Relaxed structures: Fm-3m Rh(111) on Cm B4C(010)

19 cells of Rh(111) on 3 of B4C(010), with [31-4] along [102]; the film is strained by +1.8% and −3.8% in the plane and +0.7% along its normal. The learned potential PET-MAD placed the film on the substrate, for up to three pairs of terminations. DFT then relaxed up to 6 Å on each side of the interface, with the rest of the substrate held and the rest of the film rigid, and the same atoms of each slab alone.

The interface (B216C54Rh114), relaxed in r2SCAN+rVV10:
384
Lattice="5.8719 7.6664 0 -9.252 7.6664 0 0 0 43.2" pbc="T T F"
B -7.317 7.822 6.962
B -2.276 7.822 6.962
B 2.765 7.822 6.962
B -7.606 9.332 7.211
B -2.565 9.332 7.211
B 2.476 9.332 7.211
B -8.779 8.185 7.591
B -3.738 8.185 7.591
B 1.303 8.185 7.591
B -7.136 6.344 7.704
B -2.094 6.344 7.704
B 2.947 6.344 7.704
B -6.206 8.88 8.056
B -1.165 8.88 8.056
B 3.876 8.88 8.056
C -2.809 2.494 8.356
C -4.936 8.132 8.448
C 0.105 8.132 8.448
C 5.146 8.132 8.448
C -7.019 10.16 8.356
C -1.978 10.16 8.356
B -2.14 3.897 8.511
B 2.901 3.897 8.511
C -2.992 5.29 8.508
C 2.05 5.29 8.508
B -5.606 6.657 8.501
B -0.565 6.657 8.501
B 4.476 6.657 8.501
B -1.31 11.564 8.511
C -2.161 12.957 8.508
B -4.647 5.214 8.621
B 0.394 5.214 8.621
B -3.816 12.881 8.621
B -0.61 4.025 9.385
B -4.821 11.692 9.385
B 0.221 11.692 9.385
B -7.118 6.535 9.457
B -2.076 6.535 9.457
B 2.965 6.535 9.457
B 0.013 1.012 9.805
B -4.198 8.679 9.805
B 0.843 8.679 9.805
B -7.689 9.62 9.795
B -2.647 9.62 9.795
B 2.394 9.62 9.795
B -2.079 4.85 9.964
B 2.963 4.85 9.964
B -5.651 5.741 9.972
B -0.61 5.741 9.972
B -1.248 12.517 9.964
B -4.821 13.407 9.972
B 0.015 2.73 10.327
B -7.719 7.871 10.343
B -2.677 7.871 10.343
B 2.364 7.871 10.343
B -4.195 10.397 10.327
B 0.846 10.397 10.327
C -0.86 1.492 11.232
B -3.472 2.927 11.248
B 1.569 2.927 11.248
B -6.708 9.09 11.232
B -1.667 9.089 11.232
B 3.374 9.089 11.232
C -5.071 9.159 11.232
C -0.03 9.159 11.232
B -2.641 10.593 11.248
B -0.006 0.014 11.252
C -2.809 4.367 11.291
C 2.232 4.367 11.291
B -3.884 5.31 11.292
B 1.157 5.31 11.292
C -4.933 6.282 11.281
C 0.108 6.282 11.281
B -4.217 7.68 11.252
B 0.825 7.68 11.252
C -1.978 12.034 11.291
B -3.053 12.977 11.292
C -4.103 13.948 11.281
B 0.03 2.734 12.15
B -7.722 7.855 12.159
B -2.681 7.855 12.159
B 2.361 7.855 12.159
B -4.181 10.4 12.15
B 0.861 10.4 12.15
B -2.067 4.849 12.61
B 2.975 4.849 12.61
B -5.611 5.756 12.623
B -0.569 5.756 12.623
B -1.236 12.516 12.61
B -4.78 13.422 12.623
B 0.039 1.016 12.687
B -4.172 8.682 12.687
B 0.869 8.682 12.687
B -7.716 9.589 12.673
B -2.675 9.589 12.673
B 2.366 9.589 12.673
B -0.575 4.022 13.137
B -7.117 6.567 13.146
B -2.075 6.567 13.146
B 2.966 6.567 13.146
B -4.786 11.688 13.137
B 0.255 11.688 13.137
B -1.782 1.486 14.046
C -2.846 2.435 14.046
B -2.106 3.832 14.046
B 2.936 3.832 14.046
B -4.614 5.252 14.046
C -2.961 5.339 14.046
B 0.427 5.252 14.046
C 2.08 5.339 14.046
B -5.578 6.772 14.046
B -0.537 6.772 14.046
B 4.504 6.772 14.046
C -4.904 8.223 14.046
C 0.137 8.223 14.046
C 5.179 8.223 14.046
B -5.993 9.153 14.046
B -0.952 9.153 14.046
C -7.056 10.101 14.046
C -2.015 10.101 14.046
B -1.275 11.498 14.046
B -3.784 12.918 14.046
C -2.131 13.005 14.046
B -7.117 6.567 14.946
B -2.075 6.567 14.946
B 2.966 6.567 14.946
B -0.575 4.022 14.955
B -4.786 11.688 14.955
B 0.255 11.688 14.955
B 0.039 1.016 15.405
B -4.172 8.682 15.405
B 0.869 8.682 15.405
B -7.716 9.589 15.419
B -2.675 9.589 15.419
B 2.366 9.589 15.419
B -2.067 4.849 15.482
B 2.975 4.849 15.482
B -5.611 5.756 15.469
B -0.569 5.756 15.469
B -1.236 12.516 15.482
B -4.78 13.422 15.469
B 0.03 2.734 15.942
B -7.722 7.855 15.933
B -2.681 7.855 15.933
B 2.361 7.855 15.933
B -4.181 10.4 15.942
B 0.861 10.4 15.942
C -0.856 1.506 16.842
B -3.473 2.938 16.842
B 1.568 2.938 16.842
C -2.799 4.39 16.842
C 2.243 4.39 16.842
B -3.888 5.319 16.842
B 1.154 5.319 16.842
C -4.951 6.268 16.842
C 0.09 6.268 16.842
B -4.211 7.665 16.842
B 0.83 7.665 16.842
B 5.871 7.665 16.842
B -6.72 9.085 16.842
B -1.678 9.085 16.842
B 3.363 9.085 16.842
C -5.067 9.172 16.842
C -0.025 9.172 16.842
B -2.642 10.605 16.842
C -1.968 12.056 16.842
B -3.057 12.986 16.842
C -4.12 13.935 16.842
B 0.03 2.734 17.742
B -4.181 10.4 17.742
B 0.861 10.4 17.742
B -7.722 7.855 17.751
B -2.681 7.855 17.751
B 2.361 7.855 17.751
B -2.067 4.849 18.201
B 2.975 4.849 18.201
B -5.611 5.756 18.215
B -0.569 5.756 18.215
B -1.236 12.516 18.201
B -4.78 13.422 18.215
B 0.039 1.016 18.278
B -4.172 8.682 18.278
B 0.869 8.682 18.278
B -7.716 9.589 18.265
B -2.675 9.589 18.265
B 2.366 9.589 18.265
B -0.575 4.022 18.729
B -7.117 6.567 18.738
B -2.075 6.567 18.738
B 2.966 6.567 18.738
B -4.786 11.688 18.729
B 0.255 11.688 18.729
C -2.847 2.452 19.634
B -2.111 3.849 19.649
B 2.935 3.838 19.636
B -5.587 6.765 19.648
B -0.536 6.763 19.642
B 4.491 6.755 19.645
C -4.904 8.212 19.598
C 0.135 8.213 19.594
C 5.15 8.205 19.578
B -5.992 9.147 19.612
B 4.065 9.144 19.604
B -0.95 9.15 19.608
C -7.052 10.106 19.617
C -1.999 10.116 19.613
B 0.427 5.246 19.654
B -4.617 5.263 19.675
C 2.074 5.331 19.651
C -2.966 5.353 19.651
B -1.27 11.514 19.652
B -3.786 12.922 19.659
C -2.139 13.001 19.654
B -7.135 6.548 20.549
B -0.597 4.039 20.576
B -2.063 6.575 20.57
B 2.958 6.556 20.568
B -4.785 11.708 20.552
B 0.247 11.713 20.591
B -0.007 0.975 20.91
B -4.164 8.69 20.913
B 0.881 8.689 20.91
B -7.741 9.562 20.937
B -2.66 9.613 20.962
B 2.363 9.608 20.992
B 2.945 4.821 21.097
B -2.129 4.877 21.094
B -5.615 5.791 21.121
B -0.538 5.76 21.085
B -1.272 12.518 21.124
B -4.784 13.42 21.104
B -0.044 2.677 21.504
B -7.781 7.83 21.488
B -2.698 7.876 21.533
B 2.32 7.867 21.498
B -4.196 10.403 21.478
B 0.829 10.378 21.533
C -0.929 1.449 22.199
B -6.658 9.038 22.194
C -0.034 9.082 22.241
C -5.103 9.172 22.166
B -1.608 9.094 22.255
B 3.373 9.113 22.325
B -0.038 0.043 22.398
B 1.488 2.807 22.409
C 2.159 4.271 22.374
C -2.926 4.475 22.427
B 0.796 7.696 22.356
B -4.213 7.795 22.427
B -2.702 10.563 22.449
B -3.52 2.962 22.466
C 0.168 6.255 22.459
C -5.029 6.395 22.518
C -2.013 12.048 22.473
C -4.143 13.949 22.465
B 1.143 5.201 23.037
B -3.895 5.496 23.064
B -3.029 13.066 23.106
B 0.007 2.205 23.237
B -4.234 10.041 23.226
B 0.862 10.006 23.274
B -2.074 4.796 23.694
B -0.488 5.609 23.716
B -5.981 6.857 23.661
Rh -7.663 8.243 23.797
B 2.48 4.233 23.882
B 4.653 6.159 23.911
Rh -2.714 8.597 23.887
B -1.508 12.271 23.915
B -0.623 3.832 24.132
B -5.253 11.097 24.197
Rh 2.72 9.381 24.319
B -0.171 10.784 24.345
Rh -3.576 6.138 25.057
Rh 0.865 4.766 25.225
Rh -3.021 13.249 25.217
Rh -0.225 2.163 25.337
Rh -6.294 5.735 25.339
Rh -1.111 6.677 25.33
Rh -5.326 8.114 25.315
Rh 3.606 5.109 25.369
Rh 1.876 7.187 25.43
Rh 4.412 7.583 25.417
Rh 0.074 8.986 25.413
Rh -6.819 10.28 25.374
Rh -4.046 10.322 25.492
Rh 1.306 11.444 25.51
Rh -2.04 4.054 25.601
Rh -1.644 11.014 25.583
Rh 0.533 6.18 27.538
Rh -6.513 7.362 27.54
Rh -3.777 7.771 27.549
Rh -1.559 1.381 27.605
Rh 1.129 1.708 27.578
Rh -0.453 3.751 27.648
Rh 2.186 4.138 27.594
Rh -4.837 5.357 27.573
Rh -2.163 5.751 27.616
Rh 3.253 6.58 27.594
Rh -1.121 8.196 27.593
Rh 1.605 8.604 27.592
Rh -4.341 12.2 27.627
Rh -1.691 12.623 27.647
Rh -3.306 14.66 27.559
Rh -3.264 3.29 27.738
Rh -5.452 9.766 27.658
Rh -2.752 10.164 27.742
Rh -0.048 10.582 27.669
Rh -0.132 0.813 29.811
Rh -1.75 2.834 29.83
Rh 0.951 3.225 29.805
Rh -3.388 4.855 29.817
Rh -0.686 5.261 29.793
Rh 2.001 5.666 29.759
Rh -7.745 6.473 29.776
Rh -5.04 6.856 29.768
Rh -2.351 7.265 29.796
Rh 0.343 7.662 29.797
Rh 3.049 8.085 29.806
Rh -6.684 8.866 29.807
Rh -4.015 9.259 29.842
Rh -1.289 9.681 29.846
Rh -5.619 11.301 29.813
Rh -2.926 11.709 29.832
Rh -0.215 12.117 29.811
Rh -4.564 13.733 29.775
Rh 1.392 10.073 29.851
Rh -0.311 2.314 32.013
Rh -4.646 3.929 32.013
Rh -1.949 4.332 32.013
Rh 0.748 4.735 32.013
Rh 3.445 5.139 32.013
Rh -6.285 5.946 32.013
Rh -3.588 6.349 32.013
Rh -0.891 6.753 32.013
Rh 1.806 7.156 32.013
Rh 4.503 7.56 32.013
Rh -7.924 7.963 32.013
Rh -5.227 8.367 32.013
Rh -2.53 8.77 32.013
Rh 0.167 9.174 32.013
Rh 2.864 9.577 32.013
Rh -6.866 10.384 32.013
Rh -4.169 10.788 32.013
Rh -1.472 11.191 32.013
Rh -3.11 13.209 32.013
Rh -1.556 1.408 34.187
Rh 1.141 1.811 34.187
Rh -3.195 3.425 34.187
Rh -0.498 3.829 34.187
Rh 2.199 4.232 34.187
Rh -4.833 5.443 34.187
Rh -2.136 5.846 34.187
Rh 0.561 6.25 34.187
Rh 3.258 6.653 34.187
Rh -6.472 7.46 34.187
Rh -3.775 7.864 34.187
Rh -1.078 8.267 34.187
Rh 1.619 8.671 34.187
Rh -5.414 9.881 34.187
Rh -2.717 10.285 34.187
Rh -0.02 10.688 34.187
Rh -4.356 12.302 34.187
Rh -1.659 12.706 34.187
Rh -3.297 14.723 34.187
Rh -0.108 0.899 36.342
Rh -1.747 2.916 36.342
Rh 0.95 3.32 36.342
Rh -3.386 4.934 36.342
Rh -0.689 5.337 36.342
Rh 2.008 5.741 36.342
Rh 4.705 6.144 36.342
Rh -7.721 6.548 36.342
Rh -5.024 6.951 36.342
Rh -2.327 7.355 36.342
Rh 0.37 7.758 36.342
Rh 3.067 8.162 36.342
Rh -6.663 8.969 36.342
Rh -3.966 9.372 36.342
Rh -1.269 9.776 36.342
Rh 1.428 10.179 36.342
Rh -5.605 11.389 36.342
Rh -2.908 11.793 36.342
Rh -0.211 12.197 36.342

The strained slab of Fm-3m Rh(111) alone (Rh114), relaxed in r2SCAN+rVV10:
114
Lattice="5.8719 7.6664 0 -9.252 7.6664 0 0 0 24" pbc="T T F"
Rh -0.336 2.304 6.566
Rh -4.672 3.918 6.566
Rh -1.975 4.322 6.566
Rh 0.723 4.725 6.566
Rh 3.419 5.129 6.566
Rh -6.311 5.936 6.566
Rh -3.614 6.339 6.566
Rh -0.916 6.743 6.566
Rh 1.78 7.146 6.566
Rh 4.478 7.55 6.566
Rh -7.949 7.953 6.566
Rh -5.252 8.356 6.566
Rh -2.555 8.76 6.566
Rh 0.142 9.164 6.566
Rh 2.839 9.567 6.567
Rh -6.89 10.374 6.566
Rh -4.195 10.777 6.566
Rh -1.496 11.181 6.567
Rh -3.135 13.198 6.566
Rh -1.584 1.397 8.722
Rh 1.113 1.801 8.722
Rh -3.223 3.415 8.722
Rh -0.526 3.818 8.722
Rh 2.172 4.222 8.721
Rh -4.861 5.432 8.722
Rh -2.164 5.835 8.722
Rh 0.533 6.239 8.722
Rh 3.23 6.643 8.721
Rh -6.5 7.449 8.722
Rh -3.803 7.853 8.722
Rh -1.106 8.257 8.722
Rh 1.591 8.66 8.722
Rh -5.442 9.87 8.722
Rh -2.745 10.274 8.721
Rh -0.048 10.677 8.722
Rh -4.383 12.291 8.721
Rh -1.686 12.695 8.722
Rh -3.325 14.712 8.722
Rh -0.134 0.892 10.896
Rh -1.773 2.909 10.896
Rh 0.924 3.313 10.896
Rh -3.412 4.927 10.896
Rh -0.715 5.33 10.896
Rh 1.982 5.734 10.896
Rh 4.679 6.137 10.896
Rh -7.747 6.541 10.896
Rh -5.051 6.944 10.896
Rh -2.353 7.348 10.896
Rh 0.343 7.751 10.896
Rh 3.041 8.155 10.896
Rh -6.689 8.962 10.896
Rh -3.992 9.365 10.896
Rh -1.295 9.769 10.896
Rh 1.402 10.172 10.896
Rh -5.631 11.383 10.896
Rh -2.934 11.786 10.896
Rh -0.237 12.19 10.896
Rh -0.323 2.397 13.105
Rh -4.659 4.011 13.105
Rh -1.962 4.415 13.105
Rh 0.735 4.818 13.105
Rh 3.432 5.221 13.105
Rh -6.298 6.029 13.105
Rh -3.601 6.432 13.105
Rh -0.904 6.835 13.105
Rh 1.793 7.239 13.105
Rh 4.49 7.643 13.105
Rh -7.937 8.046 13.105
Rh -5.24 8.45 13.105
Rh -2.543 8.853 13.105
Rh 0.154 9.257 13.105
Rh 2.851 9.66 13.105
Rh -6.878 10.467 13.105
Rh -4.181 10.87 13.105
Rh -1.484 11.274 13.105
Rh -3.123 13.291 13.105
Rh -1.569 1.49 15.279
Rh 1.128 1.894 15.279
Rh -3.207 3.508 15.279
Rh -0.51 3.912 15.279
Rh 2.186 4.315 15.279
Rh -4.846 5.526 15.279
Rh -2.149 5.929 15.279
Rh 0.548 6.333 15.279
Rh 3.245 6.736 15.279
Rh -6.485 7.543 15.279
Rh -3.788 7.947 15.279
Rh -1.091 8.35 15.279
Rh 1.606 8.753 15.279
Rh -5.427 9.964 15.279
Rh -2.73 10.367 15.279
Rh -0.033 10.771 15.279
Rh -4.368 12.385 15.279
Rh -1.671 12.788 15.279
Rh -3.31 14.806 15.279
Rh -0.121 0.981 17.434
Rh -1.76 2.999 17.434
Rh 0.937 3.402 17.434
Rh -3.398 5.016 17.434
Rh -0.701 5.42 17.434
Rh 1.996 5.823 17.434
Rh 4.693 6.227 17.434
Rh -7.734 6.63 17.434
Rh -5.037 7.034 17.434
Rh -2.34 7.437 17.434
Rh 0.357 7.841 17.434
Rh 3.054 8.244 17.434
Rh -6.676 9.051 17.434
Rh -3.979 9.455 17.434
Rh -1.282 9.858 17.434
Rh 1.415 10.262 17.434
Rh -5.618 11.472 17.434
Rh -2.921 11.876 17.434
Rh -0.224 12.279 17.434
